Relaxed structures from a DFT study of an adlayer of C2H5 on Al/Ir-terminated IrAl(110)

They can include metastable forms and reference structures, such as a clean host or a free molecule. Learned potentials proposed many of the starting structures, and made any amorphous part.

A slab (Al32C16H40Ir32), relaxed in rev-vdW-DF2 with the first 32 atoms held:
120
Lattice="10.4141 0 0 -3.4714 9.8185 0 0 0 25" pbc="T T F"
Ir 0.868 1.227 6
Al 3.471 1.227 6
Ir 6.075 1.227 6
Al 8.678 1.227 6
Al 0 3.682 6
Ir 2.603 3.682 6
Al 5.207 3.682 6
Ir 7.81 3.682 6
Ir -0.868 6.136 6
Al 1.736 6.136 6
Ir 4.339 6.136 6
Al 6.943 6.136 6
Al -1.736 8.591 6
Ir 0.868 8.591 6
Al 3.471 8.591 6
Ir 6.075 8.591 6
Al 0 0 8.126
Ir 2.603 0 8.126
Al 5.207 0 8.126
Ir 7.81 0 8.126
Ir -0.868 2.455 8.126
Al 1.736 2.455 8.126
Ir 4.339 2.455 8.126
Al 6.943 2.455 8.126
Al -1.736 4.909 8.126
Ir 0.868 4.909 8.126
Al 3.471 4.909 8.126
Ir 6.075 4.909 8.126
Ir -2.603 7.364 8.126
Al 0 7.364 8.126
Ir 2.603 7.364 8.126
Al 5.207 7.364 8.126
Ir 0.858 1.24 10.198
Ir 6.087 1.22 10.21
Ir 2.617 3.672 10.208
Ir 7.805 3.686 10.212
Ir -0.874 6.139 10.21
Ir 4.323 6.142 10.201
Ir 0.863 8.596 10.208
Ir 6.081 8.586 10.196
Al 3.48 1.228 10.313
Al 8.68 1.228 10.309
Al 0 3.692 10.319
Al 5.214 3.681 10.325
Al 1.724 6.133 10.319
Al 6.932 6.12 10.305
Al -1.726 8.604 10.297
Al 3.468 8.589 10.31
Al 0.018 0.009 12.371
Ir 7.781 0.017 12.4
Ir -0.815 2.416 12.412
Al 1.747 2.452 12.392
Ir 4.317 2.477 12.428
Al 6.959 2.45 12.399
Al -1.736 4.914 12.417
Ir 0.825 4.934 12.421
Al 3.474 4.901 12.384
Ir 6.125 4.876 12.418
Ir 2.645 7.323 12.414
Al 5.199 7.346 12.373
Al -0.009 7.361 12.407
Ir 7.78 7.384 12.385
Ir -0.81 9.793 12.39
Al 1.746 9.813 12.404
C 2.085 0.459 14.426
C 9.157 2.783 14.529
H 1.627 3.355 14.541
C 1.519 4.449 14.464
H 4.437 4.719 14.506
H 2.56 4.798 14.531
C 5.387 5.267 14.46
C 7.67 7.426 14.523
C 2.112 7.637 14.525
C 4.882 9.418 14.459
H 1.007 0.314 14.588
H 2.203 1.54 14.57
C 4.864 2.184 14.565
H -1.156 3.867 14.636
H 5.069 6.314 14.575
H 1.108 7.21 14.637
H 4.908 8.33 14.601
H 5.931 9.712 14.6
H 5.084 1.117 14.704
H 8.086 2.598 14.684
H 5.844 2.669 14.669
H 1.947 8.713 14.668
H 6.662 7.154 14.835
H -0.718 6.716 14.881
H -2.6 8.447 14.867
H 8.472 5.468 15.002
C -1.744 6.525 15.214
H -0.624 8.493 15.448
H 3.877 0.077 15.63
C 7.549 0.187 15.621
H 7.499 1.277 15.612
H 6.882 4.079 15.616
C -0.638 9.575 15.557
C -0.503 2.16 15.707
H 0.563 2.401 15.713
C 6.154 4.892 15.741
H 3.069 6.058 15.745
C 2.929 7.141 15.724
H 3.047 9.646 15.653
H 9.831 1.075 15.779
C 4.046 2.627 15.787
H 3.772 3.685 15.785
C 0.869 4.886 15.783
H 3.92 7.587 15.814
H 3.124 2.068 15.949
H -0.155 4.542 15.918
H 0.867 5.964 15.937
H 6.685 5.747 16.166
H -1.762 6.645 16.317
H 5.442 4.57 16.515
H -1.117 9.803 16.529
H 9.489 2.562 16.648
H 1.459 4.452 16.613
H 4.546 9.712 16.579
H 4.665 2.457 16.688
H 2.387 7.41 16.651

A slab (Al32C16H40Ir32), relaxed in rev-vdW-DF2 with the first 32 atoms held:
120
Lattice="10.4141 0 0 -3.4714 9.8185 0 0 0 25" pbc="T T F"
Ir 0.868 1.227 6
Al 3.471 1.227 6
Ir 6.075 1.227 6
Al 8.678 1.227 6
Al 0 3.682 6
Ir 2.603 3.682 6
Al 5.207 3.682 6
Ir 7.81 3.682 6
Ir -0.868 6.136 6
Al 1.736 6.136 6
Ir 4.339 6.136 6
Al 6.943 6.136 6
Al -1.736 8.591 6
Ir 0.868 8.591 6
Al 3.471 8.591 6
Ir 6.075 8.591 6
Al 0 0 8.126
Ir 2.603 0 8.126
Al 5.207 0 8.126
Ir 7.81 0 8.126
Ir -0.868 2.455 8.126
Al 1.736 2.455 8.126
Ir 4.339 2.455 8.126
Al 6.943 2.455 8.126
Al -1.736 4.909 8.126
Ir 0.868 4.909 8.126
Al 3.471 4.909 8.126
Ir 6.075 4.909 8.126
Ir -2.603 7.364 8.126
Al 0 7.364 8.126
Ir 2.603 7.364 8.126
Al 5.207 7.364 8.126
Ir 0.859 1.234 10.206
Ir 6.085 1.221 10.206
Ir 2.613 3.676 10.206
Ir 7.802 3.688 10.206
Ir -0.858 6.13 10.206
Ir 4.33 6.143 10.206
Ir 0.86 8.597 10.206
Ir 6.084 8.585 10.206
Al 3.472 1.227 10.311
Al 8.679 1.227 10.311
Al 0.001 3.682 10.311
Al 5.208 3.682 10.311
Al 1.736 6.136 10.311
Al 6.943 6.136 10.311
Al -1.735 8.591 10.311
Al 3.472 8.591 10.312
Al 0.001 0 12.394
Al 5.208 0 12.394
Ir 7.761 0.035 12.408
Ir -0.817 2.419 12.408
Al 1.736 2.455 12.394
Ir 4.29 2.49 12.406
Al 6.943 2.455 12.394
Al -1.735 4.91 12.394
Ir 0.818 4.945 12.407
Al 3.472 4.909 12.394
Ir 6.126 4.874 12.406
Ir 2.655 7.328 12.408
Al 0.001 7.364 12.394
Al 5.208 7.364 12.394
Ir 7.761 7.399 12.406
Ir -0.817 9.783 12.407
C 2.099 0.359 14.486
C 4.854 2.093 14.484
C 9.043 2.811 14.488
C 1.382 4.549 14.486
C 5.57 5.269 14.486
C -2.088 7.003 14.484
C 2.102 7.722 14.489
C 4.851 9.458 14.487
H 1.054 0.047 14.613
H 4.909 1.003 14.61
H 2.045 1.449 14.612
H 5.899 2.405 14.608
H 7.998 2.499 14.615
H 1.438 3.46 14.611
H 8.989 3.901 14.614
H 2.426 4.864 14.61
H 4.525 4.957 14.613
H -2.031 5.914 14.61
H 5.517 6.358 14.612
H -1.044 7.318 14.608
H 1.056 7.412 14.616
H 4.905 8.368 14.612
H 2.05 8.811 14.614
H 5.896 9.77 14.611
H 3.917 0.145 15.728
C 7.545 0.191 15.687
H 9.853 1.169 15.731
H 7.518 1.281 15.733
C -0.589 2.26 15.685
H 3.039 2.305 15.73
H 0.448 2.6 15.73
C 4.075 2.644 15.682
H 6.377 3.626 15.728
H 4.049 3.734 15.728
C 6.352 4.717 15.682
H -0.434 4.758 15.733
C 0.602 5.099 15.685
H 7.389 5.054 15.725
H 2.908 6.079 15.733
H 0.573 6.19 15.73
C 2.881 7.169 15.687
H 6.509 7.214 15.729
H 3.918 7.508 15.734
C 7.546 7.553 15.682
H -0.566 8.536 15.73
H -2.895 8.644 15.729
C -0.591 9.626 15.683
H 3.037 9.67 15.736
H 2.396 0.152 16.617
H 4.563 2.301 16.615
H 9.34 2.602 16.618
H 1.091 4.757 16.617
H 5.869 5.061 16.616
H -2.381 7.21 16.615
H 2.395 7.513 16.619
H 4.562 9.665 16.618

A slab (Al32C16H40Ir32), relaxed in rev-vdW-DF2 with the first 32 atoms held:
120
Lattice="10.4141 0 0 -3.4714 9.8185 0 0 0 25" pbc="T T F"
Ir 0.868 1.227 6
Al 3.471 1.227 6
Ir 6.075 1.227 6
Al 8.678 1.227 6
Al 0 3.682 6
Ir 2.603 3.682 6
Al 5.207 3.682 6
Ir 7.81 3.682 6
Ir -0.868 6.136 6
Al 1.736 6.136 6
Ir 4.339 6.136 6
Al 6.943 6.136 6
Al -1.736 8.591 6
Ir 0.868 8.591 6
Al 3.471 8.591 6
Ir 6.075 8.591 6
Al 0 0 8.126
Ir 2.603 0 8.126
Al 5.207 0 8.126
Ir 7.81 0 8.126
Ir -0.868 2.455 8.126
Al 1.736 2.455 8.126
Ir 4.339 2.455 8.126
Al 6.943 2.455 8.126
Al -1.736 4.909 8.126
Ir 0.868 4.909 8.126
Al 3.471 4.909 8.126
Ir 6.075 4.909 8.126
Ir -2.603 7.364 8.126
Al 0 7.364 8.126
Ir 2.603 7.364 8.126
Al 5.207 7.364 8.126
Ir 0.87 1.22 10.206
Ir 6.072 1.236 10.206
Ir 2.608 3.68 10.201
Ir 7.799 3.687 10.213
Ir -0.851 6.119 10.202
Ir 4.321 6.154 10.202
Ir 0.863 8.593 10.201
Ir 6.085 8.587 10.212
Al 3.471 1.228 10.295
Al 8.678 1.228 10.328
Al -0.001 3.666 10.316
Al 5.216 3.701 10.306
Al 1.735 6.137 10.308
Al 6.942 6.137 10.321
Al -1.745 8.572 10.306
Al 3.471 8.608 10.315
Al 5.215 0.025 12.383
Ir 7.772 0.033 12.427
Ir -0.83 2.422 12.427
Al 1.728 2.431 12.382
Ir 4.323 2.478 12.394
Al 6.933 2.458 12.431
Al -1.732 4.899 12.381
Ir 0.84 4.923 12.408
Al 3.477 4.928 12.368
Ir 6.115 4.89 12.409
Al -0.007 7.345 12.368
Ir 2.631 7.351 12.407
Al 5.202 7.375 12.381
Ir 7.77 7.384 12.41
Al -3.462 9.816 12.431
Ir -0.852 9.796 12.393
C 5.494 5.526 14.446
C -2.03 6.755 14.449
C 4.11 2.634 14.523
C 8.912 2.871 14.481
C 1.327 4.545 14.511
H 4.398 5.553 14.526
H 8.104 5.69 14.495
H 5.774 6.591 14.491
H -0.934 6.729 14.53
C 2.135 7.734 14.507
C 4.964 9.408 14.485
C -0.648 9.649 14.524
H 7.876 2.509 14.569
H 1.313 3.455 14.636
H 8.805 3.961 14.582
H 1.08 7.47 14.649
H 5.072 8.318 14.587
H 2.148 8.825 14.632
H 6 9.771 14.573
H 2.381 4.809 14.654
H 3.779 0.259 14.816
H 3.153 2.206 14.814
H 4.056 3.685 14.81
H -0.595 8.598 14.813
H 5.383 0.926 15.016
H 1.546 1.539 15.007
H 6.169 2.48 15.181
H -2.709 9.803 15.177
C 1.718 0.502 15.313
C 5.213 1.964 15.317
C -0.788 2.398 15.75
H 7.032 4.542 15.727
H -0.502 4.871 15.713
C 0.558 5.133 15.698
C 2.901 7.148 15.697
H 3.961 7.41 15.713
H 6.843 7.74 15.726
C 7.718 0.065 15.75
H 7.617 1.146 15.817
H 9.727 1.318 15.819
C 6.003 4.926 15.766
H 2.844 6.06 15.772
H 0.616 6.221 15.772
C -2.541 7.358 15.767
H 0.206 2.82 15.88
H 3.252 9.461 15.879
H 5.363 4.123 16.133
H -1.903 8.163 16.132
H 1.937 0.515 16.401
H 4.992 1.957 16.404
H 5.976 5.707 16.543
H 7.901 6.579 16.545
H 9.032 2.722 16.627
H 0.999 4.738 16.634
H 2.459 7.544 16.631
H 4.839 9.561 16.629

A slab (Al32C18H45Ir32), relaxed in rev-vdW-DF2 with the first 32 atoms held:
127
Lattice="10.4141 0 0 -3.4714 9.8185 0 0 0 25" pbc="T T F"
Ir 0.868 1.227 6
Al 3.471 1.227 6
Ir 6.075 1.227 6
Al 8.678 1.227 6
Al 0 3.682 6
Ir 2.603 3.682 6
Al 5.207 3.682 6
Ir 7.81 3.682 6
Ir -0.868 6.136 6
Al 1.736 6.136 6
Ir 4.339 6.136 6
Al 6.943 6.136 6
Al -1.736 8.591 6
Ir 0.868 8.591 6
Al 3.471 8.591 6
Ir 6.075 8.591 6
Al 0 0 8.126
Ir 2.603 0 8.126
Al 5.207 0 8.126
Ir 7.81 0 8.126
Ir -0.868 2.455 8.126
Al 1.736 2.455 8.126
Ir 4.339 2.455 8.126
Al 6.943 2.455 8.126
Al -1.736 4.909 8.126
Ir 0.868 4.909 8.126
Al 3.471 4.909 8.126
Ir 6.075 4.909 8.126
Ir -2.603 7.364 8.126
Al 0 7.364 8.126
Ir 2.603 7.364 8.126
Al 5.207 7.364 8.126
Ir 0.871 1.224 10.246
Ir 6.076 1.225 10.199
Ir 2.6 3.683 10.211
Ir 7.791 3.691 10.186
Ir -0.872 6.141 10.19
Ir 4.356 6.123 10.193
Ir 6.073 8.589 10.196
Al 3.462 1.228 10.343
Al 8.673 1.237 10.307
Al -0.012 3.684 10.301
Al 5.194 3.667 10.308
Al 1.748 6.133 10.305
Al 6.944 6.139 10.288
Al -1.73 8.606 10.316
Ir 0.874 8.598 10.26
Al 3.485 8.586 10.31
Al 5.229 0.046 12.347
Al -0.027 7.324 12.324
Al 6.893 9.803 12.345
Ir 7.76 0.031 12.423
Al 6.936 2.45 12.387
Ir -0.861 2.462 12.388
Al 1.741 2.505 12.388
Al -1.738 4.915 12.377
Al 3.479 4.898 12.406
Ir 6.138 4.87 12.379
Ir 0.812 4.95 12.414
Ir 2.71 7.282 12.401
Al 5.227 7.363 12.393
Ir 7.763 7.379 12.395
Ir 4.301 2.509 12.455
Ir -0.899 9.8 12.511
H 0.173 0.597 14.103
C 1.268 0.376 14.188
H 0.381 7.915 14.181
H 1.363 9.279 14.197
C 0.284 9.019 14.267
C 8.807 2.94 14.428
H 7.747 2.64 14.459
H 8.741 4.036 14.507
C 5.771 5.147 14.506
C 4.796 2.294 14.598
H 4.765 4.748 14.636
C 0.915 4.771 14.588
H 5.653 6.227 14.594
C -2.348 7.168 14.559
C 2.658 7.237 14.601
C 4.655 9.541 14.558
H 1.494 2.468 14.702
H 5.845 2.595 14.665
H 0.605 3.741 14.687
H 8.172 6.093 14.664
H 1.641 6.888 14.695
H -1.34 7.543 14.714
H 4.749 8.461 14.706
H -2.148 9.249 14.691
H 9.129 0.105 14.758
H 4.83 1.222 14.78
H 1.986 4.802 14.798
H 2.668 8.305 14.756
H 2.841 1.437 15.064
C 1.768 1.472 15.068
H 3.159 3.5 15.546
H 0.16 6.598 15.649
C 7.24 0.26 15.683
H 7.171 1.349 15.704
C 6.566 4.7 15.74
C 0.193 5.508 15.718
H 2.737 9.708 15.674
C 9.361 2.487 15.793
C 4.075 2.957 15.802
H 7.591 5.064 15.803
H -0.843 5.176 15.842
H 3.442 5.553 15.828
C 3.392 6.645 15.801
H 6.241 7.238 15.842
C 7.253 7.642 15.779
C 0.06 9.171 15.797
H 9.563 1.416 15.871
H 6.618 3.616 15.874
H 7.145 8.728 15.888
H 4.406 7.03 15.954
H 1.401 1.396 16.106
H -0.147 3.014 16.097
H -0.967 9.021 16.142
H 3.881 0.311 16.19
H 4.723 3.648 16.341
H 0.68 8.403 16.29
H 3.784 2.206 16.555
H 8.606 2.719 16.565
H 6.057 5.106 16.635
H 0.712 5.277 16.668
H 2.816 6.951 16.698
H 7.779 7.289 16.688
H 4.197 9.764 16.655

A slab (Al32C18H45Ir32), relaxed in rev-vdW-DF2 with the first 32 atoms held:
127
Lattice="10.4141 0 0 -3.4714 9.8185 0 0 0 25" pbc="T T F"
Ir 0.868 1.227 6
Al 3.471 1.227 6
Ir 6.075 1.227 6
Al 8.678 1.227 6
Al 0 3.682 6
Ir 2.603 3.682 6
Al 5.207 3.682 6
Ir 7.81 3.682 6
Ir -0.868 6.136 6
Al 1.736 6.136 6
Ir 4.339 6.136 6
Al 6.943 6.136 6
Al -1.736 8.591 6
Ir 0.868 8.591 6
Al 3.471 8.591 6
Ir 6.075 8.591 6
Al 0 0 8.126
Ir 2.603 0 8.126
Al 5.207 0 8.126
Ir 7.81 0 8.126
Ir -0.868 2.455 8.126
Al 1.736 2.455 8.126
Ir 4.339 2.455 8.126
Al 6.943 2.455 8.126
Al -1.736 4.909 8.126
Ir 0.868 4.909 8.126
Al 3.471 4.909 8.126
Ir 6.075 4.909 8.126
Ir -2.603 7.364 8.126
Al 0 7.364 8.126
Ir 2.603 7.364 8.126
Al 5.207 7.364 8.126
Ir 0.868 1.221 10.245
Ir 6.071 1.229 10.195
Ir 2.598 3.682 10.207
Ir 7.79 3.693 10.192
Ir -0.861 6.134 10.188
Ir 4.353 6.126 10.193
Ir 6.073 8.592 10.201
Al 3.453 1.22 10.339
Al 8.675 1.246 10.308
Al -0.009 3.684 10.308
Al 5.191 3.669 10.307
Al 1.751 6.132 10.313
Al 6.941 6.133 10.285
Al -1.73 8.597 10.311
Ir 0.877 8.596 10.258
Al 3.487 8.588 10.311
Al 5.231 0.048 12.335
Al -0.013 7.314 12.333
Al 6.899 9.814 12.35
Ir 7.775 0.064 12.421
Ir -0.849 2.472 12.402
Al 1.734 2.502 12.386
Ir 4.274 2.491 12.443
Al 6.926 2.456 12.386
Al -1.728 4.911 12.38
Al 3.486 4.903 12.4
Ir 6.123 4.862 12.384
Ir 0.832 4.954 12.432
Ir 2.734 7.303 12.411
Ir 7.779 7.34 12.379
Al 5.241 7.366 12.391
Ir -0.912 9.762 12.508
C 1.227 0.18 14.205
H 0.432 7.931 14.191
C 0.296 9.032 14.242
H 1.366 9.331 14.171
H -3.345 9.792 14.21
H 7.713 2.765 14.434
C 8.777 3.055 14.423
H 8.711 4.157 14.45
C 5.716 5.166 14.511
C -2.325 7.051 14.531
H 0.678 2.172 14.584
C 4.627 2.298 14.602
C 1.082 4.825 14.602
H 4.678 4.847 14.636
H 8.069 5.969 14.633
H 5.688 6.251 14.623
C 2.736 7.365 14.618
C 4.589 9.775 14.582
H 5.68 2.558 14.695
H 2.13 5.086 14.747
H -1.284 7.308 14.724
H 2.744 8.439 14.727
H 9.019 0.445 14.76
H 4.597 1.23 14.79
H 2.397 1.842 14.837
H 1.016 3.761 14.804
H 1.722 7.022 14.758
H 4.749 8.711 14.761
H -1.922 9.142 14.761
C 1.398 1.446 14.976
H 6.322 8.143 15.356
H 3.038 3.622 15.484
H 6.094 0.106 15.614
C 7.128 0.457 15.685
C 6.458 4.64 15.744
C 0.297 5.517 15.718
H 0.333 6.612 15.704
C 7.234 7.633 15.681
H 7.075 1.546 15.753
C 9.268 2.698 15.844
C 3.884 2.989 15.771
H 6.469 3.552 15.841
H 7.497 4.964 15.838
H -0.76 5.239 15.759
C 3.501 6.829 15.829
C 0.034 9.225 15.755
H 3.503 5.738 15.934
H 4.539 7.17 15.916
H 9.386 1.628 16.029
H 3.273 0.429 16.055
H 1.21 1.325 16.057
H -0.209 3.182 16.121
H -0.758 8.574 16.141
H -2.634 8.371 16.29
H 0.952 8.927 16.29
H 4.559 3.607 16.367
H 6.935 6.849 16.387
H 3.484 2.248 16.481
H 8.512 3.06 16.562
H 5.939 5.028 16.641
H 7.512 0.098 16.66
H 0.744 5.216 16.686
H 2.974 7.222 16.722

A slab (Al32C18H45Ir32), relaxed in rev-vdW-DF2 with the first 32 atoms held:
127
Lattice="10.4141 0 0 -3.4714 9.8185 0 0 0 25" pbc="T T F"
Ir 0.868 1.227 6
Al 3.471 1.227 6
Ir 6.075 1.227 6
Al 8.678 1.227 6
Al 0 3.682 6
Ir 2.603 3.682 6
Al 5.207 3.682 6
Ir 7.81 3.682 6
Ir -0.868 6.136 6
Al 1.736 6.136 6
Ir 4.339 6.136 6
Al 6.943 6.136 6
Al -1.736 8.591 6
Ir 0.868 8.591 6
Al 3.471 8.591 6
Ir 6.075 8.591 6
Al 0 0 8.126
Ir 2.603 0 8.126
Al 5.207 0 8.126
Ir 7.81 0 8.126
Ir -0.868 2.455 8.126
Al 1.736 2.455 8.126
Ir 4.339 2.455 8.126
Al 6.943 2.455 8.126
Al -1.736 4.909 8.126
Ir 0.868 4.909 8.126
Al 3.471 4.909 8.126
Ir 6.075 4.909 8.126
Ir -2.603 7.364 8.126
Al 0 7.364 8.126
Ir 2.603 7.364 8.126
Al 5.207 7.364 8.126
Ir 0.859 1.226 10.198
Ir 2.598 3.686 10.189
Ir 7.799 3.682 10.195
Ir -0.842 6.123 10.184
Ir 4.338 6.138 10.192
Ir 0.871 8.602 10.206
Al 3.456 1.215 10.308
Ir 6.084 1.223 10.274
Al 8.669 1.202 10.343
Al -0.001 3.674 10.271
Al 5.206 3.69 10.303
Al 6.954 6.127 10.294
Al 1.754 6.152 10.283
Al -1.725 8.587 10.302
Al 3.492 8.61 10.348
Ir 6.072 8.588 10.264
Ir 0.852 4.946 12.343
Al 0.045 0.034 12.374
Al 1.746 2.446 12.379
Ir -0.778 2.457 12.358
Ir 4.27 2.487 12.383
Al 6.985 2.466 12.365
Al -1.724 4.901 12.36
Al 3.485 4.907 12.378
Ir 6.136 4.857 12.413
Ir 2.669 7.316 12.397
Al 5.207 7.276 12.353
Al 0.019 7.355 12.37
Ir 7.813 7.351 12.377
Ir -0.819 9.753 12.419
Al 1.728 9.771 12.399
Ir 4.371 9.796 12.655
H 6.346 8.305 14.111
H 6.669 2.042 14.234
C -1.782 6.752 14.34
C 7.106 1.033 14.43
C 9.191 3.103 14.367
H -0.86 4.125 14.449
H -1.659 5.659 14.419
H -0.739 7.107 14.437
C 5.367 8.724 14.428
C 1.988 0.283 14.499
H 8.12 3.188 14.541
C 1.311 4.662 14.491
C 5.665 5.137 14.54
H 1.123 7.038 14.52
C 2.07 7.578 14.475
H 4.68 7.866 14.457
H 1.82 1.36 14.637
H 4.028 1.404 14.61
C 4.159 2.474 14.575
H 1.385 3.576 14.581
H 2.345 5.006 14.564
H 1.785 8.615 14.644
H -2.495 9.677 14.582
H 5.21 2.698 14.709
H 4.619 4.843 14.66
H 5.662 6.216 14.72
H 8.081 1.259 14.833
H 9.928 1.26 15.241
H 5.202 0.412 15.335
C -0.602 2.305 15.509
C 6.248 0.552 15.591
H 3.278 6.105 15.615
C -2.451 7.159 15.645
H -0.289 8.609 15.639
H 6.387 3.404 15.729
C 6.439 4.499 15.698
H 7.5 4.763 15.721
H 6.946 6.791 15.746
C 2.876 7.121 15.694
C -0.712 9.616 15.738
H 0.397 2.657 15.785
C 3.473 3.016 15.829
C 0.631 5.137 15.796
H -2.481 8.232 15.774
H 0.454 6.213 15.873
H 3.721 7.761 15.937
C 5.585 9.127 15.906
H 3.572 0.467 16.024
H 2.442 2.671 15.971
H 3.48 4.104 15.954
H -0.322 4.654 16.028
H 3.124 9.444 16.04
H 6.598 9.492 16.092
H 8.38 0.055 16.32
H 6.277 1.325 16.384
H 9.195 2.365 16.426
H -1.869 6.751 16.494
H 5.478 8.22 16.524
H 1.309 4.878 16.63
H 2.226 7.144 16.587
H -1.385 9.605 16.615
H 4.047 2.614 16.688
H 6.002 4.849 16.654

A slab (Al32C18H45Ir32), relaxed in rev-vdW-DF2 with the first 32 atoms held:
127
Lattice="10.4141 0 0 -3.4714 9.8185 0 0 0 25" pbc="T T F"
Ir 0.868 1.227 6
Al 3.471 1.227 6
Ir 6.075 1.227 6
Al 8.678 1.227 6
Al 0 3.682 6
Ir 2.603 3.682 6
Al 5.207 3.682 6
Ir 7.81 3.682 6
Ir -0.868 6.136 6
Al 1.736 6.136 6
Ir 4.339 6.136 6
Al 6.943 6.136 6
Al -1.736 8.591 6
Ir 0.868 8.591 6
Al 3.471 8.591 6
Ir 6.075 8.591 6
Al 0 0 8.126
Ir 2.603 0 8.126
Al 5.207 0 8.126
Ir 7.81 0 8.126
Ir -0.868 2.455 8.126
Al 1.736 2.455 8.126
Ir 4.339 2.455 8.126
Al 6.943 2.455 8.126
Al -1.736 4.909 8.126
Ir 0.868 4.909 8.126
Al 3.471 4.909 8.126
Ir 6.075 4.909 8.126
Ir -2.603 7.364 8.126
Al 0 7.364 8.126
Ir 2.603 7.364 8.126
Al 5.207 7.364 8.126
Ir 0.868 1.231 10.205
Ir 7.804 3.688 10.187
Ir -0.879 6.146 10.188
Ir 4.327 6.13 10.205
Ir 0.884 8.582 10.203
Ir 6.094 8.577 10.191
Al 3.467 1.235 10.335
Ir 6.065 1.238 10.258
Al 8.698 1.23 10.291
Al -0.01 3.69 10.303
Ir 2.597 3.677 10.271
Al 5.178 3.656 10.332
Al 6.925 6.118 10.289
Al 1.737 6.153 10.305
Al -1.743 8.593 10.277
Al 3.492 8.598 10.297
Al 7.006 2.499 12.345
Al 1.718 9.795 12.332
Al -0.003 0.024 12.432
Ir 7.834 0.054 12.369
Al 1.693 2.449 12.399
Ir -0.824 2.479 12.413
Ir 6.087 4.819 12.389
Al 3.47 4.944 12.381
Al 8.654 4.92 12.38
Ir 0.806 5.013 12.399
Al -0.037 7.378 12.353
Ir 2.67 7.397 12.42
Al 5.196 7.355 12.361
Ir 7.717 7.354 12.366
Ir -0.946 9.785 12.357
Ir 4.276 2.387 12.621
H 6.365 0.934 14.037
H 1.853 2.594 14.291
C -0.208 9.162 14.306
C 5.253 9.348 14.321
C 5.612 1.686 14.374
C 2.965 2.533 14.425
H 6.193 2.618 14.44
H -0.007 8.075 14.361
H 5.295 8.251 14.414
H 0.803 9.559 14.444
H 6.339 9.597 14.381
C 9.163 2.866 14.528
C 5.516 5.12 14.467
C -2.405 6.929 14.491
H 4.469 4.822 14.58
C 0.885 5.106 14.577
H 7.977 5.838 14.562
H 5.483 6.206 14.561
C 2.551 7.675 14.597
H 3.079 1.491 14.68
H 8.138 2.523 14.703
H -1.306 3.951 14.675
H 0.933 4.036 14.719
H 1.89 5.501 14.655
H -1.364 7.17 14.666
H 2.645 8.754 14.705
H 1.508 7.449 14.797
H 1.485 0.071 15.397
H -0.102 1.258 15.517
C -0.991 9.482 15.596
C 8.163 0.027 15.653
H 7.989 1.099 15.68
C -0.376 2.308 15.656
C 3.159 3.354 15.703
H 2.706 4.34 15.651
C 6.237 4.592 15.716
H 7.322 4.738 15.719
C 7.25 7.445 15.717
C 5.298 1.264 15.828
H 0.555 2.859 15.807
C 0.134 5.65 15.793
H 3.3 5.963 15.794
C 3.326 7.053 15.758
H 6.232 7.069 15.823
H 4.378 7.342 15.816
H 7.197 8.529 15.79
H 6.075 3.532 15.914
H -0.901 5.305 15.904
H 0.128 6.745 15.883
H 3.758 9.358 15.92
H 5.289 0.176 15.953
H 4.193 3.478 16.014
H 3.003 0.392 16.224
H -1.102 8.588 16.221
H 4.372 1.638 16.253
H 6.102 1.639 16.482
H 2.636 2.825 16.524
H 5.404 9.609 16.463
H 9.496 2.377 16.618
H 5.843 5.121 16.605
H 7.789 7.093 16.619
H 0.679 5.284 16.687
H 2.858 7.404 16.7
